Relaxed structures from a DFT study of Cr on Mo's site beside a vacancy of Te in free-standing monolayer 2H-MoTe2

They can include metastable forms and reference structures, such as a clean host or a free molecule. Learned potentials proposed many of the starting structures, and made any amorphous part.

A slab (CrMo35Te71, charge +1, net moment 3 μB), relaxed in HSE06:
107
Lattice="21.0747 0 0 -10.5374 18.2512 0 0 0 20" pbc="T T F"
Te 13.926 1.931 8.126
Te 1.793 5.148 8.121
Te -3.482 8.254 8.128
Te 17.452 1.818 8.2
Te 10.503 2.029 8.22
Te 3.474 2.08 8.167
Te 7.007 2.051 8.204
Te 12.368 5.047 8.218
Te 5.299 5.083 8.219
Te 8.815 5.082 8.209
Te -1.632 5.216 8.195
Te 3.537 8.13 8.229
Te 7.058 8.119 8.204
Te 10.583 8.097 8.218
Te 14.113 8.066 8.219
Te 0.018 8.206 8.204
Te 5.272 11.142 8.201
Te 8.797 11.141 8.214
Te 12.309 11.136 8.209
Te -5.277 11.182 8.222
Te -1.757 11.224 8.204
Te 1.754 11.178 8.199
Te -7.048 14.214 8.204
Te -3.549 14.23 8.205
Te -0.042 14.209 8.204
Te 3.468 14.156 8.206
Te 6.996 14.155 8.216
Te 10.543 14.19 8.216
Te 5.127 17.14 8.171
Te -1.805 17.25 8.202
Te 1.676 17.198 8.207
Te 8.682 17.186 8.183
Te -8.806 17.286 8.17
Te -5.312 17.28 8.228
Te 16.018 4.95 8.319
Mo 7.002 0.034 10
Mo 3.471 0.092 10
Te -0.402 2.304 9.999
Mo 15.611 2.749 9.999
Mo 12.3 3.011 10
Mo 5.254 3.053 10
Mo 8.759 3.06 10
Mo 1.939 3.273 10
Mo 18.075 3.744 9.999
Mo 14.145 6.032 10
Mo 3.52 6.075 10
Mo 7.059 6.1 10
Mo 10.595 6.061 10
Mo 0.18 6.195 10
Mo -3.329 6.381 10
Mo -5.227 9.13 10
Mo 5.304 9.134 10
Mo 8.815 9.113 10
Mo 12.35 9.103 10
Mo -1.769 9.207 10
Mo 1.764 9.174 10
Mo 3.508 12.146 10
Mo 7.016 12.135 10
Mo -3.517 12.212 10
Mo 0 12.198 10
Mo 10.556 12.153 10
Mo 14.035 12.185 10
Mo -8.787 15.232 10
Mo -5.305 15.232 10
Mo -1.795 15.231 10
Mo 1.712 15.183 10
Mo 5.207 15.168 10
Mo 8.76 15.155 10
Cr 10.487 17.853 10
Mo 6.856 18.042 10
Mo -0.053 18.24 10
Mo 3.424 18.21 9.999
Te 16.018 4.95 11.68
Te 17.451 1.818 11.799
Te 10.503 2.028 11.779
Te 3.474 2.081 11.834
Te 7.008 2.051 11.796
Te 12.368 5.047 11.781
Te 5.299 5.083 11.781
Te 8.815 5.082 11.79
Te -1.632 5.216 11.805
Te 3.537 8.13 11.771
Te 7.058 8.119 11.795
Te 10.583 8.097 11.781
Te 14.113 8.066 11.781
Te 0.018 8.207 11.796
Te 5.272 11.142 11.799
Te 8.797 11.141 11.786
Te 12.309 11.136 11.791
Te -5.277 11.182 11.778
Te -1.757 11.224 11.796
Te 1.754 11.178 11.8
Te -7.048 14.214 11.796
Te -3.549 14.23 11.794
Te -0.042 14.209 11.796
Te 3.468 14.156 11.793
Te 6.996 14.155 11.784
Te 10.543 14.19 11.784
Te 5.127 17.14 11.828
Te -1.804 17.25 11.798
Te 1.676 17.198 11.792
Te 8.681 17.186 11.817
Te -8.806 17.286 11.831
Te -5.312 17.28 11.772
Te 13.926 1.931 11.872
Te 1.792 5.148 11.879
Te -3.482 8.254 11.872

A slab (CrMo35Te71, net moment 2 μB), relaxed in HSE06:
107
Lattice="21.0747 0 0 -10.5374 18.2512 0 0 0 20" pbc="T T F"
Te 1.773 5.141 8.144
Te -8.71 17.182 8.145
Te 8.681 17.165 8.132
Te 3.566 2.031 8.17
Te 7.053 2.027 8.243
Te 17.549 2.028 8.219
Te -1.781 5.116 8.172
Te -6.998 14.167 8.245
Te 6.99 14.155 8.246
Te 5.221 17.216 8.246
Te 10.541 2.032 8.284
Te 14.04 2.034 8.254
Te 5.26 5.077 8.297
Te 8.782 5.077 8.275
Te 12.294 5.078 8.28
Te 15.81 5.081 8.286
Te -3.521 8.121 8.272
Te 0.001 8.113 8.3
Te 3.519 8.137 8.254
Te 7.027 8.116 8.272
Te 10.536 8.114 8.295
Te 14.045 8.117 8.277
Te -5.263 11.146 8.292
Te 5.259 11.143 8.288
Te 8.776 11.147 8.274
Te 12.296 11.149 8.279
Te -1.755 11.153 8.271
Te 1.751 11.159 8.267
Te -3.502 14.185 8.27
Te -0.002 14.188 8.284
Te 3.497 14.183 8.266
Te 10.539 14.187 8.267
Te -5.231 17.226 8.251
Te -1.741 17.231 8.261
Te 1.745 17.232 8.264
Te 0.031 1.985 8.453
Mo 1.887 3.187 9.925
Cr 10.511 17.905 9.872
Mo 3.537 0.027 9.993
Mo 7.055 0.012 10.043
Mo 14.035 0.008 10.046
Mo 5.28 2.992 10.028
Mo 15.807 3.029 10.039
Mo -1.784 3.175 9.952
Mo -0.003 6.001 10.022
Mo 3.439 6.117 10.039
Mo -8.74 15.199 10.02
Mo -5.266 15.194 10.047
Mo 5.257 15.194 10.046
Mo 8.733 15.197 10.016
Mo 7 18.24 9.994
Mo 8.772 3.048 10.06
Mo 12.309 3.047 10.061
Mo -3.466 6.087 10.057
Mo 7.035 6.102 10.062
Mo 10.536 6.076 10.071
Mo 14.048 6.098 10.068
Mo -1.778 9.133 10.062
Mo 1.786 9.141 10.058
Mo 5.266 9.106 10.068
Mo 8.768 9.132 10.072
Mo 12.301 9.129 10.074
Mo 15.801 9.11 10.073
Mo -7.024 12.171 10.066
Mo -3.497 12.167 10.068
Mo -0.001 12.152 10.067
Mo 3.495 12.169 10.066
Mo 7.021 12.161 10.064
Mo 10.532 12.16 10.057
Mo -1.76 15.214 10.061
Mo 1.761 15.211 10.061
Mo 0.002 18.242 10.059
Te 3.455 2.044 11.799
Te 7.019 2.024 11.847
Te 10.538 2.03 11.838
Te 14.063 2.027 11.844
Te 17.629 2.031 11.778
Te 1.729 5.04 11.85
Te 5.235 5.056 11.789
Te 15.826 5.062 11.823
Te 0.005 8.074 11.797
Te 5.261 11.148 11.846
Te -5.266 11.154 11.849
Te -7.026 14.21 11.847
Te -3.515 14.201 11.849
Te -0.001 14.194 11.843
Te 7.019 14.197 11.842
Te 10.537 14.231 11.798
Te -1.756 17.24 11.85
Te 1.758 17.24 11.848
Te 5.265 17.243 11.812
Te -8.808 17.303 11.771
Te -5.275 17.255 11.804
Te 8.776 17.277 11.78
Te -1.719 5.046 11.862
Te 8.772 5.069 11.857
Te 12.298 5.069 11.856
Te -3.509 8.104 11.857
Te 3.505 8.106 11.858
Te 7.021 8.109 11.865
Te 10.534 8.113 11.852
Te 14.048 8.112 11.868
Te -1.753 11.148 11.863
Te 1.753 11.15 11.861
Te 8.78 11.161 11.858
Te 12.29 11.165 11.855
Te 3.511 14.197 11.85

A slab (CrMo35Te71, net moment 2 μB), relaxed in HSE06:
107
Lattice="21.0747 0 0 -10.5374 18.2512 0 0 0 20" pbc="T T F"
Te 13.92 1.924 8.131
Te 1.825 5.174 8.118
Te -3.474 8.238 8.131
Te 17.442 1.802 8.203
Te 7.013 2.046 8.197
Te 10.501 2.023 8.226
Te 3.466 2.097 8.195
Te 12.373 5.041 8.22
Te 5.306 5.092 8.239
Te 8.822 5.078 8.211
Te -1.609 5.184 8.217
Te 7.065 8.122 8.204
Te 10.587 8.095 8.225
Te 14.118 8.06 8.222
Te 0.027 8.203 8.218
Te 3.544 8.155 8.22
Te 5.271 11.147 8.209
Te 8.799 11.144 8.215
Te 12.312 11.135 8.212
Te -5.273 11.175 8.229
Te -1.757 11.219 8.205
Te 1.753 11.186 8.195
Te -7.051 14.218 8.209
Te -3.553 14.229 8.207
Te -0.046 14.207 8.209
Te 3.462 14.158 8.205
Te 6.988 14.153 8.215
Te 10.54 14.192 8.224
Te 5.117 17.134 8.18
Te -1.807 17.246 8.202
Te 1.669 17.193 8.206
Te 8.669 17.172 8.181
Te -8.817 17.295 8.177
Te -5.315 17.284 8.23
Te 16.025 4.94 8.324
Mo 7.009 0.034 10.001
Mo 3.471 0.086 10.001
Te -0.43 2.283 10.003
Mo 15.607 2.74 10.002
Mo 5.28 3.038 10
Mo 12.298 3.007 10.002
Mo 8.756 3.055 10.001
Mo 1.896 3.313 10
Mo 18.076 3.721 10.003
Mo 14.149 6.025 10.002
Mo 3.526 6.124 10
Mo 7.083 6.112 10
Mo 10.603 6.054 10.001
Mo 0.201 6.18 10.001
Mo -3.321 6.365 10.002
Mo -5.221 9.119 10.002
Mo 5.311 9.135 10
Mo 8.817 9.118 10.001
Mo 12.358 9.101 10.002
Mo -1.774 9.208 10.001
Mo 1.781 9.199 10
Mo 7.02 12.139 10.002
Mo -3.513 12.212 10.001
Mo 0 12.195 10.001
Mo 3.499 12.156 10.001
Mo 10.557 12.151 10.002
Mo 14.037 12.185 10.002
Mo 8.746 15.149 10.003
Mo -8.79 15.234 10.002
Mo -5.306 15.232 10.001
Mo -1.801 15.23 10.001
Mo 1.71 15.184 10.002
Mo 5.198 15.159 10.002
Cr 10.461 17.845 10.002
Mo 6.855 18.028 10.003
Mo -0.054 18.23 10.001
Mo 3.408 18.204 10.002
Te 16.025 4.941 11.681
Te 17.441 1.803 11.803
Te 7.012 2.046 11.804
Te 10.5 2.023 11.777
Te 3.467 2.098 11.806
Te 12.372 5.042 11.783
Te 5.306 5.092 11.761
Te 8.821 5.078 11.791
Te -1.608 5.185 11.786
Te 7.064 8.122 11.796
Te 10.587 8.095 11.778
Te 14.118 8.06 11.782
Te 0.028 8.203 11.783
Te 3.544 8.154 11.78
Te 5.271 11.146 11.793
Te 8.799 11.143 11.788
Te 12.312 11.135 11.791
Te -5.273 11.176 11.774
Te -1.757 11.219 11.797
Te 1.753 11.186 11.806
Te -7.05 14.218 11.794
Te -3.553 14.229 11.795
Te -0.047 14.207 11.794
Te 3.461 14.157 11.798
Te 6.988 14.152 11.789
Te 10.54 14.191 11.781
Te 5.116 17.133 11.825
Te -1.807 17.246 11.8
Te 1.668 17.193 11.798
Te 8.669 17.172 11.824
Te -8.816 17.296 11.827
Te -5.315 17.284 11.772
Te 13.92 1.925 11.873
Te 1.825 5.174 11.882
Te -3.473 8.239 11.872

A slab (CrMo35Te71, charge -2, net moment 2 μB), relaxed in HSE06:
107
Lattice="21.0747 0 0 -10.5374 18.2512 0 0 0 20" pbc="T T F"
Te -1.767 5.163 8.124
Te -8.632 17.145 8.126
Te 3.543 2.005 8.197
Te 17.485 2.027 8.182
Te 1.766 5.124 8.175
Te -6.967 14.15 8.248
Te 6.997 14.18 8.25
Te 5.189 17.207 8.236
Te 8.712 17.232 8.21
Te 7.045 2.018 8.258
Te 10.53 2.026 8.301
Te 14.015 2.02 8.273
Te 5.251 5.066 8.316
Te 8.776 5.073 8.292
Te 12.29 5.073 8.287
Te 15.821 5.084 8.311
Te 0 8.117 8.318
Te 3.517 8.13 8.274
Te 7.023 8.115 8.287
Te 10.535 8.117 8.31
Te 14.047 8.12 8.283
Te -3.519 8.156 8.251
Te -5.252 11.149 8.297
Te 5.262 11.149 8.306
Te -1.746 11.163 8.272
Te 1.754 11.156 8.276
Te 8.778 11.161 8.291
Te 12.299 11.157 8.284
Te -3.483 14.178 8.272
Te 0.002 14.185 8.295
Te 3.495 14.181 8.285
Te 10.545 14.217 8.291
Te -5.199 17.207 8.26
Te -1.737 17.223 8.273
Te 1.728 17.224 8.27
Te -0.028 1.97 8.495
Mo 1.857 3.163 9.941
Mo 19.127 3.242 9.939
Cr 10.661 17.885 9.887
Mo 17.432 0.009 10.004
Mo 5.278 2.981 10.042
Mo 15.79 3.004 10.041
Mo -0.011 6.01 10.032
Mo -3.441 6.155 10.037
Mo -8.684 15.189 10.025
Mo 8.72 15.204 10.033
Mo -6.961 18.227 10.007
Mo 7.068 0 10.059
Mo 8.761 3.042 10.074
Mo 12.289 3.049 10.074
Mo 3.442 6.113 10.058
Mo 7.031 6.1 10.076
Mo 10.535 6.075 10.081
Mo 14.034 6.105 10.069
Mo -5.263 9.116 10.073
Mo 1.785 9.148 10.072
Mo 5.268 9.108 10.081
Mo 8.764 9.135 10.082
Mo 12.306 9.14 10.079
Mo -1.791 9.156 10.064
Mo -7.011 12.162 10.071
Mo -3.482 12.17 10.074
Mo 0.003 12.151 10.076
Mo 3.489 12.163 10.078
Mo 7.021 12.182 10.073
Mo 10.545 12.169 10.064
Mo -5.233 15.174 10.055
Mo -1.756 15.205 10.073
Mo 1.75 15.211 10.073
Mo 5.257 15.193 10.055
Mo -0.005 18.23 10.074
Mo 3.462 18.23 10.058
Te 8.807 17.346 11.737
Te 3.447 2.018 11.799
Te 10.531 2.025 11.849
Te 14.053 2.018 11.846
Te 17.596 2.011 11.819
Te 5.23 5.045 11.802
Te 15.848 5.068 11.79
Te -0.006 8.08 11.795
Te 10.548 14.255 11.792
Te -8.739 17.249 11.806
Te -5.245 17.228 11.823
Te 5.24 17.231 11.841
Te 7.013 2.016 11.86
Te 1.708 5.031 11.853
Te -1.749 5.066 11.868
Te 8.771 5.067 11.864
Te 12.302 5.07 11.865
Te -3.506 8.121 11.867
Te 3.503 8.105 11.87
Te 7.021 8.11 11.875
Te 10.537 8.119 11.853
Te 14.054 8.113 11.866
Te 1.752 11.149 11.876
Te -5.254 11.15 11.85
Te -1.748 11.151 11.872
Te 5.266 11.156 11.852
Te 8.785 11.176 11.858
Te 12.295 11.171 11.861
Te -6.996 14.19 11.857
Te -3.499 14.188 11.865
Te 0.001 14.188 11.854
Te 3.511 14.196 11.854
Te 7.022 14.22 11.86
Te -1.752 17.229 11.865
Te 1.744 17.231 11.868

A slab (CrMo35Te71, charge +2, net moment 2 μB), relaxed in rev-vdW-DF2:
107
Lattice="21.2289 0 0 -10.6145 18.3848 0 0 0 20" pbc="T T F"
Te 14.042 1.95 8.099
Te 3.48 2.086 8.12
Te 1.787 5.172 8.091
Te -3.505 8.306 8.101
Te 5.194 17.279 8.149
Te -8.927 17.416 8.132
Te 17.607 1.841 8.17
Te 10.579 2.043 8.196
Te 7.043 2.07 8.188
Te 5.319 5.118 8.199
Te 8.875 5.116 8.181
Te 12.456 5.079 8.197
Te -1.637 5.232 8.16
Te 10.661 8.15 8.192
Te 14.218 8.121 8.195
Te 3.56 8.187 8.2
Te 7.105 8.174 8.187
Te 0.012 8.263 8.177
Te 5.318 11.229 8.171
Te 8.864 11.22 8.19
Te 12.398 11.208 8.182
Te -5.318 11.26 8.198
Te -1.772 11.307 8.18
Te 1.771 11.258 8.187
Te -7.116 14.317 8.185
Te -3.582 14.336 8.183
Te -0.041 14.319 8.18
Te 3.509 14.269 8.188
Te 7.072 14.276 8.199
Te 10.618 14.288 8.189
Te 1.696 17.331 8.189
Te 8.803 17.349 8.162
Te -5.393 17.411 8.225
Te -1.829 17.38 8.179
Te 16.138 4.988 8.304
Mo 7.033 0.036 10
Mo 3.402 0.104 10
Te -0.35 2.212 9.999
Mo 15.738 2.763 10
Mo 12.396 3.025 10
Mo 5.244 3.066 10
Mo 8.821 3.086 10
Mo 1.99 3.287 10
Mo 18.223 3.771 10
Mo 3.522 6.12 10
Mo 7.102 6.128 10
Mo 10.663 6.102 10
Mo 14.249 6.073 10
Mo 0.173 6.238 10
Mo -3.339 6.424 10
Mo -5.26 9.194 10
Mo 1.776 9.22 10
Mo 5.332 9.207 10
Mo 8.884 9.175 10
Mo 12.439 9.164 10
Mo -1.78 9.27 10
Mo 3.553 12.236 10
Mo 7.073 12.231 10
Mo 10.639 12.243 10
Mo -3.549 12.3 10
Mo -0.003 12.292 10
Mo 14.13 12.269 10
Mo -5.364 15.336 10
Mo -1.813 15.346 10
Mo 1.731 15.297 10
Mo 5.272 15.295 10
Mo 8.856 15.304 10
Mo -8.872 15.375 10
Cr 10.596 17.952 10
Mo 6.954 18.178 10
Mo -0.059 18.378 10
Mo 3.472 18.352 10
Te 16.138 4.988 11.696
Te 17.608 1.841 11.83
Te 10.579 2.043 11.804
Te 7.043 2.07 11.812
Te 5.319 5.118 11.801
Te 8.875 5.116 11.82
Te 12.456 5.079 11.804
Te -1.637 5.232 11.84
Te 10.661 8.15 11.808
Te 14.218 8.121 11.806
Te 3.56 8.187 11.8
Te 7.105 8.174 11.813
Te 0.012 8.263 11.823
Te 5.318 11.229 11.83
Te 8.864 11.22 11.81
Te 12.398 11.208 11.819
Te -5.318 11.26 11.802
Te -1.772 11.307 11.82
Te 1.771 11.258 11.814
Te -7.116 14.317 11.815
Te -3.582 14.336 11.818
Te -0.041 14.319 11.82
Te 3.509 14.269 11.813
Te 7.072 14.276 11.802
Te 10.618 14.288 11.811
Te 1.696 17.331 11.812
Te 8.803 17.349 11.838
Te -5.393 17.411 11.775
Te -1.829 17.38 11.821
Te 14.042 1.95 11.902
Te 3.48 2.086 11.88
Te 1.787 5.172 11.909
Te -3.505 8.306 11.9
Te 5.194 17.28 11.852
Te -8.927 17.415 11.868

A slab (CrMo80Te161, charge +2, net moment 2 μB), relaxed in r2SCAN+rVV10:
242
Lattice="31.8562 0 0 -15.9281 27.5883 0 0 0 20" pbc="T T F"
Te 24.664 1.932 8.129
Te 1.803 5.19 8.105
Te -3.491 8.311 8.129
Te 28.222 1.829 8.193
Te 17.684 2.038 8.212
Te 21.21 2.022 8.225
Te 3.493 2.095 8.155
Te 7.064 2.072 8.203
Te 10.608 2.059 8.209
Te 14.149 2.05 8.21
Te 5.325 5.128 8.215
Te 8.863 5.127 8.208
Te 12.402 5.117 8.21
Te 15.949 5.111 8.217
Te 19.502 5.101 8.211
Te 23.087 5.071 8.221
Te -1.634 5.241 8.19
Te 21.289 8.147 8.225
Te 24.853 8.118 8.22
Te 3.574 8.21 8.224
Te 7.105 8.196 8.199
Te 10.643 8.184 8.209
Te 14.186 8.174 8.21
Te 17.731 8.165 8.212
Te 0.037 8.278 8.204
Te 8.873 11.247 8.21
Te 12.413 11.237 8.21
Te 15.955 11.231 8.213
Te 19.497 11.221 8.211
Te 23.034 11.213 8.211
Te -5.298 11.264 8.225
Te -1.739 11.32 8.205
Te 1.8 11.295 8.198
Te 5.334 11.268 8.205
Te -7.078 14.315 8.209
Te -3.542 14.34 8.206
Te 3.549 14.331 8.208
Te 7.091 14.31 8.208
Te 10.635 14.3 8.21
Te 14.178 14.295 8.21
Te 17.714 14.291 8.212
Te 21.25 14.291 8.217
Te 0.006 14.351 8.207
Te -8.859 17.377 8.211
Te -5.326 17.39 8.212
Te -1.785 17.395 8.209
Te 1.757 17.388 8.207
Te 5.299 17.369 8.207
Te 8.847 17.355 8.21
Te 12.394 17.354 8.214
Te 15.935 17.358 8.209
Te 19.47 17.364 8.211
Te -10.637 20.447 8.208
Te -0.029 20.447 8.21
Te 3.51 20.427 8.209
Te 7.049 20.404 8.211
Te 10.6 20.399 8.203
Te 14.154 20.418 8.212
Te 17.69 20.43 8.211
Te -7.105 20.454 8.211
Te -3.568 20.453 8.211
Te 8.795 23.431 8.207
Te -12.422 23.518 8.208
Te -8.887 23.526 8.211
Te -5.344 23.521 8.21
Te -1.803 23.512 8.21
Te 1.732 23.495 8.212
Te 5.259 23.466 8.206
Te 12.354 23.45 8.221
Te 15.919 23.495 8.203
Te 3.496 26.546 8.207
Te 7.004 26.497 8.214
Te 10.486 26.456 8.18
Te 14.071 26.515 8.176
Te -14.215 26.625 8.184
Te -10.668 26.611 8.222
Te -7.112 26.59 8.209
Te -3.568 26.579 8.211
Te -0.03 26.569 8.212
Te 26.767 4.981 8.32
Mo 7.049 0.039 10.002
Mo 10.592 0.019 10.005
Mo 14.132 0.009 10.007
Mo 3.488 0.098 10
Te -0.379 2.268 10
Mo 26.366 2.761 10.007
Mo 23.024 3.015 10.009
Mo 5.283 3.08 10
Mo 8.837 3.082 10.003
Mo 12.383 3.075 10.006
Mo 15.923 3.065 10.008
Mo 19.452 3.064 10.009
Mo 1.964 3.31 9.998
Mo 28.846 3.763 10.005
Mo 3.53 6.132 10
Mo 10.635 6.143 10.005
Mo 14.175 6.135 10.007
Mo 17.735 6.124 10.009
Mo 21.297 6.091 10.009
Mo 24.882 6.066 10.008
Mo 0.189 6.242 10.002
Mo 7.093 6.158 10.002
Mo -3.342 6.418 10.005
Mo -5.25 9.194 10.007
Mo 5.352 9.229 10.003
Mo 8.869 9.203 10.004
Mo 12.416 9.196 10.006
Mo 15.958 9.188 10.008
Mo 19.504 9.18 10.009
Mo 23.078 9.163 10.008
Mo -1.764 9.28 10.004
Mo 1.8 9.266 10.003
Mo 17.728 12.246 10.008
Mo 21.264 12.236 10.008
Mo -7.08 12.272 10.007
Mo -3.518 12.305 10.006
Mo 0.036 12.315 10.005
Mo 3.562 12.291 10.004
Mo 7.102 12.272 10.005
Mo 10.643 12.261 10.006
Mo 14.181 12.254 10.007
Mo -8.843 15.331 10.007
Mo -5.314 15.344 10.007
Mo 5.319 15.335 10.006
Mo 8.859 15.318 10.007
Mo 12.406 15.31 10.007
Mo 15.944 15.317 10.007
Mo 19.477 15.318 10.007
Mo -1.776 15.356 10.006
Mo 1.776 15.352 10.006
Mo -10.626 18.402 10.006
Mo -7.099 18.409 10.006
Mo -3.556 18.41 10.007
Mo -0.014 18.408 10.007
Mo 3.526 18.391 10.007
Mo 7.069 18.368 10.008
Mo 10.614 18.372 10.007
Mo 14.166 18.376 10.007
Mo 17.698 18.382 10.007
Mo 5.277 21.434 10.008
Mo 8.824 21.404 10.008
Mo 12.362 21.407 10.007
Mo -8.876 21.477 10.005
Mo -5.338 21.478 10.006
Mo -1.799 21.47 10.007
Mo 1.743 21.453 10.008
Mo 15.921 21.458 10.006
Mo 19.451 21.467 10.005
Mo -7.115 24.547 10.004
Mo -3.571 24.536 10.006
Mo -0.033 24.527 10.008
Mo 3.502 24.507 10.009
Mo 7.029 24.456 10.009
Mo 10.548 24.461 10.008
Mo 14.142 24.476 10.005
Mo 17.666 24.545 10.004
Mo -10.663 24.552 10.003
Cr 15.847 27.192 10.002
Mo 12.244 27.377 10.006
Mo 8.768 27.534 10.008
Mo 1.744 27.58 10.009
Mo 5.261 27.553 10.009
Te 26.77 4.981 11.693
Te 28.226 1.83 11.818
Te 17.683 2.038 11.805
Te 21.21 2.022 11.794
Te 3.491 2.095 11.843
Te 7.061 2.072 11.801
Te 10.606 2.06 11.8
Te 14.147 2.051 11.804
Te 5.323 5.127 11.787
Te 8.86 5.126 11.799
Te 12.4 5.117 11.802
Te 15.948 5.111 11.799
Te 19.502 5.102 11.807
Te 23.088 5.071 11.796
Te -1.631 5.241 11.817
Te 21.289 8.148 11.792
Te 24.854 8.118 11.795
Te 3.574 8.207 11.78
Te 7.103 8.194 11.807
Te 10.641 8.183 11.801
Te 14.184 8.174 11.805
Te 17.731 8.165 11.805
Te 0.039 8.277 11.801
Te 8.872 11.246 11.801
Te 12.412 11.237 11.804
Te 15.954 11.231 11.803
Te 19.497 11.221 11.806
Te 23.035 11.213 11.805
Te -5.297 11.264 11.788
Te -1.738 11.319 11.805
Te 1.801 11.293 11.81
Te 5.333 11.266 11.803
Te -7.078 14.315 11.806
Te -3.542 14.339 11.807
Te 0.006 14.35 11.805
Te 3.549 14.329 11.803
Te 7.09 14.309 11.804
Te 10.634 14.3 11.804
Te 14.178 14.295 11.805
Te 17.714 14.292 11.803
Te 21.25 14.292 11.798
Te -8.859 17.378 11.803
Te -5.326 17.39 11.801
Te -1.785 17.394 11.804
Te 1.757 17.387 11.806
Te 5.299 17.368 11.807
Te 8.847 17.354 11.805
Te 12.395 17.354 11.8
Te 15.935 17.359 11.805
Te 19.47 17.365 11.802
Te -10.637 20.448 11.803
Te -0.029 20.446 11.805
Te 3.51 20.426 11.807
Te 7.049 20.403 11.805
Te 10.601 20.398 11.812
Te 14.155 20.419 11.801
Te 17.691 20.431 11.8
Te -7.106 20.455 11.801
Te -3.569 20.454 11.803
Te 8.796 23.43 11.81
Te -12.422 23.52 11.8
Te -8.888 23.527 11.797
Te -5.346 23.522 11.801
Te -1.804 23.512 11.804
Te 1.731 23.495 11.804
Te 5.259 23.465 11.811
Te 12.356 23.451 11.792
Te 15.92 23.497 11.806
Te 3.496 26.546 11.811
Te 7.005 26.497 11.803
Te 10.488 26.456 11.835
Te 14.075 26.517 11.834
Te -14.214 26.628 11.82
Te -10.669 26.613 11.782
Te -7.114 26.591 11.798
Te -3.57 26.58 11.801
Te -0.032 26.569 11.804
Te 24.666 1.932 11.888
Te 1.804 5.188 11.895
Te -3.489 8.311 11.882

A slab (CrMo35Te71, charge +1, net moment 3 μB), relaxed in r2SCAN+rVV10:
107
Lattice="21.2375 0 0 -10.6187 18.3922 0 0 0 20" pbc="T T F"
Te 14.043 1.95 8.119
Te 1.795 5.177 8.112
Te -3.508 8.309 8.121
Te 17.602 1.839 8.182
Te 10.587 2.043 8.212
Te 3.492 2.092 8.155
Te 7.057 2.067 8.199
Te 5.331 5.119 8.214
Te 8.881 5.118 8.204
Te 12.463 5.084 8.211
Te -1.644 5.241 8.177
Te 14.222 8.126 8.211
Te 3.563 8.187 8.222
Te 7.11 8.178 8.198
Te 10.665 8.156 8.212
Te 0.019 8.263 8.2
Te 5.315 11.229 8.196
Te 8.866 11.225 8.206
Te 12.404 11.219 8.201
Te -5.318 11.265 8.215
Te -1.77 11.306 8.198
Te 1.77 11.262 8.193
Te -7.11 14.325 8.199
Te -3.579 14.34 8.199
Te -0.041 14.319 8.197
Te 3.501 14.269 8.199
Te 7.063 14.271 8.211
Te 10.623 14.296 8.206
Te 1.696 17.333 8.202
Te 5.184 17.278 8.172
Te 8.773 17.332 8.172
Te -8.902 17.431 8.175
Te -5.364 17.414 8.222
Te -1.821 17.384 8.197
Te 16.14 4.99 8.312
Mo 7.046 0.034 10
Mo 3.482 0.096 10
Te -0.392 2.274 9.998
Mo 15.745 2.771 9.999
Mo 12.399 3.031 10
Mo 5.283 3.073 10
Mo 8.828 3.078 10
Mo 1.954 3.29 10
Mo 18.223 3.769 9.999
Mo 3.533 6.115 10
Mo 7.108 6.143 10
Mo 10.675 6.105 10
Mo 14.257 6.075 9.999
Mo 0.169 6.231 10
Mo -3.351 6.42 9.999
Mo -5.265 9.197 10
Mo 1.78 9.241 10
Mo 5.345 9.202 10
Mo 8.882 9.18 10
Mo 12.446 9.172 10
Mo -1.784 9.271 10
Mo 3.538 12.242 10
Mo 7.078 12.231 10
Mo 10.638 12.245 10
Mo -3.546 12.304 10
Mo 0.002 12.291 10
Mo 14.142 12.277 10
Mo -5.353 15.349 10
Mo -1.809 15.348 10
Mo 1.73 15.301 10
Mo 5.257 15.285 10
Mo 8.843 15.29 9.999
Mo -8.866 15.356 9.999
Cr 10.554 18.001 9.999
Mo 6.94 18.196 9.999
Mo -0.051 18.382 10
Mo 3.461 18.357 9.999
Te 16.14 4.989 11.686
Te 17.603 1.839 11.815
Te 10.588 2.043 11.788
Te 3.491 2.092 11.845
Te 7.057 2.067 11.801
Te 5.33 5.119 11.786
Te 8.881 5.118 11.796
Te 12.464 5.084 11.789
Te -1.645 5.241 11.821
Te 14.222 8.125 11.788
Te 3.563 8.187 11.778
Te 7.111 8.178 11.803
Te 10.665 8.156 11.788
Te 0.018 8.263 11.8
Te 5.315 11.23 11.804
Te 8.867 11.225 11.794
Te 12.404 11.219 11.799
Te -5.318 11.265 11.785
Te -1.77 11.306 11.802
Te 1.77 11.263 11.807
Te -7.11 14.325 11.8
Te -3.579 14.339 11.8
Te -0.041 14.319 11.803
Te 3.501 14.269 11.8
Te 7.063 14.271 11.788
Te 10.623 14.296 11.793
Te 1.696 17.333 11.798
Te 5.184 17.278 11.827
Te 8.773 17.333 11.826
Te -8.902 17.431 11.824
Te -5.365 17.414 11.777
Te -1.821 17.384 11.803
Te 14.044 1.95 11.879
Te 1.795 5.176 11.888
Te -3.508 8.309 11.879
